Relaxed structures from a DFT study of an O vacancy near the interface of amorphous Al2O3 on amorphous In3GaZn2O8

They can include metastable forms and reference structures, such as a clean host or a free molecule. Learned potentials proposed many of the starting structures, and made any amorphous part.

A periodic cell (Al104Ga20In60O315Zn40, charge +2), relaxed in HSE06:
539
Lattice="11 11 0 -11 11 0 0 0 26.1985" pbc="T T T"
O 0.351 10.035 0.208
O 0.349 21.147 0.192
O -3.414 9.434 0.286
O 7.541 9.468 0.259
In -2.701 14.469 0.305
In -2.731 3.507 0.41
In 2.584 3.749 0.627
O -5.442 7.158 0.62
O 5.582 7.152 0.609
Zn -4.075 11.208 0.748
Zn 3.587 11.275 0.71
Zn -7.392 11.357 0.733
In 2.63 14.702 0.688
Zn 6.869 11.205 0.812
O -1.73 5.17 1.005
O -1.71 16.111 0.968
Ga -5.231 16.258 0.992
Ga -5.238 5.274 1.073
In 3.516 7.457 1.119
In -1.55 9.076 1.101
O -4.994 14.149 1.11
In 3.491 18.47 1.058
O 1.365 18.821 1.095
In -1.593 20.215 1.079
O 1.351 7.71 1.178
O 6.006 14.16 1.192
In -0.018 17.262 1.158
O 3.904 5.195 1.418
In 0.139 6.004 1.411
O 3.893 16.202 1.448
Zn 0.026 13.202 1.537
O -1.783 2.255 1.72
Zn 0.09 2.376 1.651
O 3.309 9.633 1.726
O -7.69 9.706 1.725
O -1.843 13.206 1.683
O 3.43 12.941 1.821
Zn -9.63 9.799 1.941
O -7.671 13.026 1.915
Zn 1.363 9.691 2.013
O 1.058 3.997 2.256
O -1.533 18.505 2.306
O -1.41 7.46 2.436
O -5.067 11.093 2.412
O 1.324 14.391 2.406
O 5.907 11.006 2.54
O 8.884 10.517 2.639
O 0.859 11.641 2.615
Zn -2.47 5.719 2.71
O -2 10.428 2.685
O -10.118 11.767 2.662
O -4.359 16.592 2.662
Zn -2.418 16.6 2.679
O -4.416 5.683 2.769
In -5.59 13.09 2.764
In 5.326 13.074 2.835
O -7.05 7.284 3.102
O 4.081 7.273 3.156
Ga 2.28 12.688 3.308
Zn 4.149 5.12 3.401
Zn 4.2 16.195 3.448
O 0.617 17.421 3.4
Zn -2.116 2.694 3.541
In -6.67 9.418 3.532
In 4.341 9.571 3.539
Ga -8.583 12.485 3.478
Zn -2.014 13.602 3.535
O 0.294 20.385 3.592
Ga -0.576 10.949 3.728
Ga 10.327 11.016 3.677
O 0.701 6.514 3.751
O 0.396 9.348 3.843
O -3.752 12.88 3.944
O 7.139 12.971 3.936
O -1.513 4.49 4.023
O -1.45 15.407 3.96
Ga -0.73 18.675 3.994
In -3.655 10.642 4.1
Ga -0.66 7.731 4.164
O -4.8 8.914 4.209
In 7.338 10.71 4.222
O 3.539 11.475 4.176
O -6.194 14.468 4.195
In 0.735 15.43 4.191
Zn 2.328 18.095 4.194
In 0.703 4.416 4.307
O -7.322 11.347 4.266
O 4.737 14.512 4.272
In 6.532 6.811 4.373
Zn 2.523 7.098 4.382
In -4.45 6.9 4.603
O 6.076 8.99 4.615
O -0.969 1.51 4.666
O 2.715 5.207 4.813
O -0.836 12.445 4.764
O 2.694 16.297 4.825
O 1.837 2.54 4.872
O 1.85 13.629 4.868
O -2.412 18.109 4.872
O -2.3 7.168 5.062
O -8.004 8.67 5.179
O 3.189 8.712 5.284
Zn 1.224 20.411 5.349
O -2.01 10.096 5.542
O 9.084 10.12 5.469
O -4.112 4.968 5.642
Zn 1.415 9.378 5.649
In -4.567 13.803 5.613
O -3.969 15.845 5.597
In 6.34 13.794 5.689
O -0.053 18.943 5.761
O 5.23 6.601 5.95
Zn -6.545 11.434 6.032
In -1.93 15.902 6.002
In 3.25 3.775 6.122
In -2.042 4.905 6.052
O -4.419 11.467 6.069
Zn 3.594 11.492 6.113
In 3.205 14.816 6.132
O 0.046 8.085 6.151
O 6.963 11.681 6.16
O 0.174 15.743 6.226
O 0.116 4.677 6.331
O -5.744 6.928 6.258
Zn 0.953 12.724 6.267
Zn 1.175 1.56 6.486
In -1.985 11.933 6.525
In 9.104 12.033 6.529
In 4.956 8.451 6.615
O 4.493 13.205 6.621
O -6.363 13.295 6.607
O 1.699 10.909 6.742
In -2.014 19.372 6.714
O -9.763 10.614 6.803
O -2.731 13.886 6.791
O -2.841 3.051 6.866
Zn 0.211 6.41 6.944
In -2.018 8.428 6.903
Zn 0.454 17.483 7.001
In -7.086 8.204 7.06
Zn -5.014 16.334 7.198
Zn -5.077 5.445 7.287
O 4.645 10.363 7.34
O -0.371 1.929 7.509
O -1.595 17.396 7.534
O -6.597 10.225 7.571
O 2.178 2.796 7.713
O -1.657 6.389 7.665
O 7.133 8.79 7.689
O -0.256 12.26 7.688
O 2.056 13.818 7.716
O 1.816 18.731 7.825
O 4.266 4.632 7.962
O -3.753 8.748 7.978
O 4.214 15.622 7.991
In -4.529 10.741 8.101
In 6.562 10.947 8.089
Ga 0.946 20.454 8.162
Ga 0.673 10.626 8.397
O -2.654 11.595 8.527
O 8.465 11.602 8.609
O -0.798 20.026 8.611
O 4.666 7.824 8.742
In -6.961 13.519 8.678
In 3.972 13.463 8.687
O -0.864 9.401 8.843
In -3.183 13.788 8.89
In 7.846 13.875 8.937
O -4.091 15.866 8.881
In 0.395 3.014 9.026
O -4.169 4.883 8.953
O 1.916 9.348 9.007
O -5.005 12.748 8.989
O 6.012 12.828 9.028
O -6.585 7.925 9.149
In 0.446 13.821 9.1
Zn -2.214 16.542 9.156
Zn -2.357 5.637 9.302
In 3.927 9.829 9.257
O -1.399 14.758 9.449
In 6.597 8.021 9.61
O 3.395 11.768 9.741
O -1.468 3.93 9.812
In -4.475 8.087 9.819
O -9.189 9.644 9.793
In -7.045 10 9.812
Zn 2.147 18.511 9.784
In 4.713 5.379 9.854
O -7.598 11.989 9.932
In 4.691 16.301 9.932
O 5.957 9.985 10.115
O 0.379 11.698 10.052
O -4.954 10.104 10.204
Ga -0.931 19.137 10.241
Ga -0.973 8.204 10.301
In -1.655 11.142 10.3
O -2.542 18.188 10.297
O 0.012 1.395 10.379
O 1.729 3.846 10.37
O -2.556 7.248 10.43
Zn 1.999 8.044 10.377
O 1.681 14.79 10.435
In 9.302 11.345 10.462
Zn -9.34 11.511 10.638
O -6.461 14.404 10.645
O 0.393 17.953 10.611
O 0.381 7.051 10.685
O 4.451 14.333 10.677
O 3.107 6.505 10.899
Zn -5.118 12.69 10.916
O -2.94 12.722 10.938
Zn 2.046 11.194 11.001
O 7.988 12.933 11.022
Zn 5.958 13.041 11.021
O 3.087 17.34 10.984
O -5.082 6.484 11.127
O 5.919 6.573 11.11
O -1.219 20.572 11.466
Ga 2.967 3.01 11.578
O -1.19 9.536 11.626
In 1.353 5.424 11.687
O 2.897 9.45 11.658
Ga 2.885 14.054 11.665
In 1.212 16.401 11.834
In -1.702 3.237 12.015
O -7.311 9.499 11.979
Zn 5.549 10.397 12.052
Zn -3.229 17.47 12.09
Zn -3.264 6.495 12.213
In 4.39 7.327 12.345
In -6.592 7.428 12.284
O -8.827 12.508 12.288
In -2.035 13.907 12.312
O 2.176 12.521 12.375
O -0.293 14.92 12.458
O 5.347 12.163 12.584
O -3.195 15.647 12.649
O -0.189 4.481 12.707
O -3.138 4.624 12.708
Zn -5.499 10.297 12.723
O -5.62 12.204 12.656
O 2.887 4.408 12.777
O -4.84 8.487 12.769
O 5.776 8.739 12.833
O 2.794 15.369 12.893
O -0.928 1.568 13.241
O -0.955 12.314 13.329
Ga -1.166 20.02 13.271
Ga -1.101 8.898 13.386
O -2.571 18.812 13.375
Ga 0.896 1.474 13.585
O -2.374 7.57 13.592
In -8.581 9.4 13.623
Ga 0.863 12.476 13.638
In 2.379 9.367 13.685
O 0.528 19.412 13.696
O 0.569 8.204 13.82
O 0.672 16.753 13.92
O 3.325 7.518 14.029
O 3.335 18.496 13.987
Ga -5.114 12.998 14.206
O 5.514 14.628 14.187
Al -0.115 15.244 14.175
Al -3.778 4.13 14.269
Ga 5.932 12.704 14.254
O -3.263 13.442 14.292
O -5.41 14.835 14.277
Al -3.624 15.279 14.32
Al 0.099 4.281 14.432
Zn 3.73 4.454 14.452
O 1.328 10.947 14.539
O -9.646 10.952 14.492
O 7.684 13.408 14.45
Zn 3.779 15.379 14.462
In -3.929 8.56 14.634
In 6.942 8.756 14.565
O -4.663 10.523 14.667
O 6.44 10.768 14.742
O 0.994 2.831 14.786
O 1.259 5.501 14.833
O 9.415 10.038 14.774
O 0.9 13.927 14.757
O -1.581 9.92 14.873
Al 0.646 18.129 14.927
O -1.642 15.513 15.027
Al 0.755 7.12 15.219
In -1.859 12.056 15.244
In 9.165 12.163 15.226
O -1.409 4.433 15.334
O -3.783 5.559 15.406
O -3.806 16.723 15.384
O -7.985 9.354 15.688
O 3.107 9.46 15.685
Al -7.417 7.612 15.836
O -0.919 18.313 15.792
O 3.989 5.846 15.908
O -5.407 7.669 15.947
Al 3.641 7.712 15.92
O 5.585 7.747 15.928
O -5.729 12.607 15.943
O 4.008 16.769 15.927
Al -2.09 5.933 16.016
O -0.862 7.249 15.965
O 5.252 12.593 16.05
Al -2.108 16.987 15.953
Al -9.201 10.522 16.223
O 1.844 17.857 16.159
O 3.007 3.567 16.264
Al 1.835 10.55 16.267
Al -4.875 11.081 16.312
O 2.969 14.543 16.3
Al -1.313 20.043 16.26
Al 5.695 5.913 16.431
Al -1.274 8.972 16.382
Al 6.217 11.155 16.449
Al -5.288 5.865 16.458
O 1.94 7.162 16.488
Al 1.179 13.669 16.537
Al 1.251 2.632 16.59
Al 2.241 5.281 16.57
O -2.981 8.524 16.639
O 7.993 8.592 16.555
O -0.593 2.056 16.715
O -0.661 13.099 16.684
Al 2.317 16.207 16.714
O -3.19 11.446 16.787
O -8.901 12.12 16.839
O 0.289 9.739 16.923
O 7.922 11.431 16.862
O 2.011 12.169 16.879
O 0.251 20.734 16.891
Al -6.479 13.917 16.956
Al 4.509 13.893 16.998
O 0.593 15.345 17.032
O 0.625 4.307 17.099
O -5.296 15.236 17.24
Al -1.216 3.656 17.297
O 5.682 15.21 17.286
O -5.537 9.851 17.385
O 5.495 9.891 17.415
Al -1.252 14.62 17.42
Al -4.504 8.282 17.51
Al 6.503 8.32 17.493
O -2.14 16.199 17.529
O -2.144 5.232 17.643
O -7.198 7.753 17.846
O -2.992 13.925 17.834
O 8.036 13.936 17.787
O 3.941 7.808 17.901
O -4.42 6.443 17.981
O -4.389 17.466 17.962
Al -3.758 4.473 18.139
Al -3.759 15.508 18.117
O -8.438 10.247 18.195
O 2.586 10.293 18.198
Al -6.946 9.404 18.335
O 2.521 5.337 18.362
Al 4.09 9.461 18.376
Al -3.102 12.269 18.351
Al 7.944 12.309 18.381
O -6.804 13.041 18.43
O 4.145 13.085 18.496
O 2.49 16.329 18.457
Al 0.797 20.637 18.637
O 1.436 2.575 18.725
Al 0.832 9.649 18.664
Al -8.464 12.117 18.685
Al 2.508 12.164 18.727
O 1.382 13.61 18.793
Al 2.683 6.996 18.859
Al 1.097 4.408 19.02
Al 2.669 17.984 18.959
O -0.799 3.53 19.145
O 6.452 11.689 19.142
Al 1.069 15.403 19.126
O 1.286 19.02 19.138
O 1.33 8.058 19.2
O 6.814 8.602 19.245
O -0.87 9.123 19.225
O -4.545 11.627 19.155
O -0.839 14.526 19.214
O -4.213 8.568 19.255
O -0.874 20.131 19.267
O 0.046 5.801 19.445
O -1.69 11.914 19.364
O 9.328 11.947 19.401
Al -0.115 1.9 19.492
O -10.221 11.232 19.517
O 0 16.779 19.486
O 0.776 11.239 19.557
Al -0.139 12.883 19.558
Al -3.802 6.833 19.705
Al -3.804 17.879 19.696
O -3.539 4.785 19.887
Al -1.571 5.078 19.895
Al -0.344 7.475 19.908
Al -5.949 12.574 19.936
O -3.523 15.794 19.872
Al -0.361 18.479 19.922
O -2.09 6.852 20.029
Al 5.049 12.608 19.982
Al -1.599 16.082 20.013
O -6.494 9.395 20.123
O 4.516 9.43 20.15
O -2.1 17.854 20.066
Al -1.533 10.371 20.242
Al -4.641 10.027 20.286
Al 6.362 10.053 20.291
Al 9.466 10.403 20.255
O -7.653 11.895 20.374
O 3.314 11.928 20.418
O 3.42 6.821 20.483
O 3.408 17.808 20.542
O 1.847 4.32 20.841
O -5.09 6.434 20.887
O 5.922 6.454 20.875
O -5.116 13.892 20.92
O 1.816 15.343 20.916
O 5.889 13.886 20.986
O -3.038 10.22 21.058
O 7.955 10.272 21.059
O 0.464 1.938 21.222
Al -6.2 7.804 21.271
Al 4.795 7.817 21.269
O 0.426 12.931 21.287
Al -4.894 15.702 21.303
Al 6.124 15.681 21.336
Al -10.053 11.228 21.415
O -5.437 11.417 21.381
O 5.551 11.428 21.375
O -8.938 9.86 21.539
Al -7.227 10.503 21.465
Al 3.781 10.54 21.48
Al 0.944 11.209 21.469
O -1.188 4.68 21.598
Al 2.93 5.529 21.564
O 0.114 7.479 21.631
O 2.079 9.848 21.558
O 0.155 18.468 21.621
O -0.596 10.401 21.714
O 10.407 10.453 21.718
O -1.201 15.66 21.696
Al 2.929 16.529 21.655
O -4.873 8.835 21.947
O 6.143 8.85 21.95
Al 1.373 3.132 22.051
Al 1.363 14.122 22.109
O 4.349 4.623 22.182
Al -4.555 12.766 22.235
O 4.338 15.605 22.229
Al 6.493 12.725 22.311
Al 1.698 8.158 22.369
Al 1.683 19.195 22.386
Al 0.084 5.775 22.481
O 3.607 8.243 22.586
O -7.385 8.306 22.567
Al -3.449 9.528 22.623
Al 7.535 9.626 22.64
Al 0.119 16.797 22.563
O 1.861 6.301 22.737
O -2.868 13.216 22.687
O 8.152 13.329 22.69
O -3.832 4.878 22.848
O -3.831 15.827 22.812
O 1.892 17.354 22.812
Al -2.241 14.969 22.947
Al -2.181 4.131 22.965
O 2.755 13.424 23.009
O -8.234 13.452 22.975
O 0.616 4.052 23.303
O -7.033 10.93 23.272
O 3.971 10.926 23.292
O -2.041 8.827 23.429
Al -0.571 9.912 23.387
O 0.999 11.425 23.41
O -10 11.477 23.409
O 0.677 15.087 23.366
Al -0.562 21.074 23.412
O 8.961 8.976 23.472
Al -6.869 14.449 23.497
Al 4.13 14.412 23.527
O -3.954 11.005 23.598
O 7.006 11.115 23.553
O -5.434 13.402 23.658
O 5.571 13.4 23.706
O -1.188 5.86 23.767
Al -8.358 11.897 23.841
O -1.043 17.029 23.846
O 0.751 8.792 23.864
Al 2.631 11.865 23.863
O 0.726 19.878 23.851
O -6.018 6.436 24.105
O 5.022 6.427 24.109
Al -6.867 7.909 24.187
Al 4.13 7.88 24.212
Al -2.613 12.235 24.184
Al -4.425 16.76 24.223
Al -4.479 5.748 24.263
Al -5.612 10.773 24.317
Al 5.404 10.798 24.331
Al 8.533 12.558 24.261
Al -1.769 7.342 24.432
Al -1.742 18.467 24.407
O -1.208 11.216 24.515
O -1.667 3.37 24.602
O 9.825 11.378 24.555
O -1.672 14.47 24.577
O -5.616 9.084 24.811
O 5.369 9.092 24.804
O -3.433 18.126 24.821
Al 0.065 3.874 24.947
O -3.462 7.091 24.864
Al 0.052 14.842 24.976
Al 0.525 0.665 25.323
Al 0.494 11.549 25.291
O -6.994 14.393 25.282
O 4.002 14.381 25.312
O 2.814 19.094 25.317
O 2.813 8.009 25.364
O 2.313 11.595 25.528
O -8.654 11.65 25.517
O -4.428 4.599 25.614
Al 1.017 8.391 25.634
O -3.547 12.74 25.603
Al -5.326 13.571 25.564
Al 5.682 13.584 25.617
O -4.396 15.594 25.559
Al 1.039 19.532 25.597
O 7.449 12.795 25.66
O -0.742 7.749 25.798
Al -4.46 8.198 25.833
Al 6.537 8.2 25.801
O -5.817 11.745 25.791
O 5.199 11.73 25.839
O 0.36 13.257 25.793
O -0.742 18.857 25.823
O 0.464 2.365 25.872
O 1.041 4.957 25.951
O 0.995 15.847 26.115
